Relaxed point defects in SrIr2BeB (Fdd2)

Each is one defect in a periodic cell, named by the atoms that it adds and removes. Nearby atoms may have rearranged, and its site needn't be the most stable one. Unless it was free, the lattice is the bulk crystal's, which may come from another functional.

One Sr vacancy (B12Be12Ir24Sr11), relaxed in r2SCAN:
59
Lattice="0 0 -9.6109 5.4613 -9.2177 0 0 -18.4355 0" pbc="T T T"
Sr 5.439 -21.495 -9.609
Ir 1.4 -15.493 -9.6
Ir 4.062 -12.16 -9.6
Sr 0.022 -6.158 -9.609
Be 2.731 -13.827 -8.971
Be 2.65 -19.888 -8.946
Be 2.811 -7.765 -8.946
B 5.457 -24.537 -7.966
B 0.004 -3.116 -7.966
B 0 -9.218 -7.949
Ir 1.295 -20.107 -7.209
Ir 4.12 -19.846 -7.22
Sr 2.666 -16.923 -7.242
Ir 1.325 -13.917 -7.213
Ir 4.136 -13.736 -7.213
Sr 2.795 -10.73 -7.242
Ir 1.341 -7.807 -7.22
Ir 4.166 -7.546 -7.209
Sr 2.731 -4.609 -7.202
Be 0 0 -6.602
Be 5.458 -15.392 -6.527
Be 0.004 -12.261 -6.527
B 2.689 -20.011 -5.588
B 2.731 -13.827 -5.565
B 2.772 -7.642 -5.588
Ir 4.044 -21.382 -4.799
Ir 1.398 -18.547 -4.833
Sr 0.002 -15.347 -4.799
Ir 4.044 -15.257 -4.807
Ir 1.417 -12.396 -4.807
Sr 5.46 -12.307 -4.799
Sr 0 -9.218 -4.81
Ir 4.064 -9.106 -4.833
Ir 1.418 -6.271 -4.799
Be 2.675 -16.869 -4.087
Be 2.787 -10.784 -4.087
Be 2.731 -4.609 -4.119
B 5.46 -21.487 -3.162
B 0.001 -6.166 -3.162
B 0 0 -3.216
Ir 4.139 -22.91 -2.398
Sr 2.65 -19.94 -2.368
Ir 1.279 -17.044 -2.357
Ir 4.119 -16.781 -2.396
Sr 2.731 -13.827 -2.396
Ir 1.342 -10.872 -2.396
Ir 4.183 -10.609 -2.357
Sr 2.811 -7.713 -2.368
Ir 1.322 -4.743 -2.398
Be 0.015 -15.331 -1.717
Be 5.447 -12.322 -1.717
Be 0 -9.218 -1.74
B 2.711 -16.921 -0.738
B 2.75 -10.733 -0.738
B 2.731 -4.609 -0.738
Ir 4.052 -24.462 0
Ir 4.058 -18.309 -0.001
Ir 1.403 -9.344 -0.001
Ir 1.41 -3.191 0
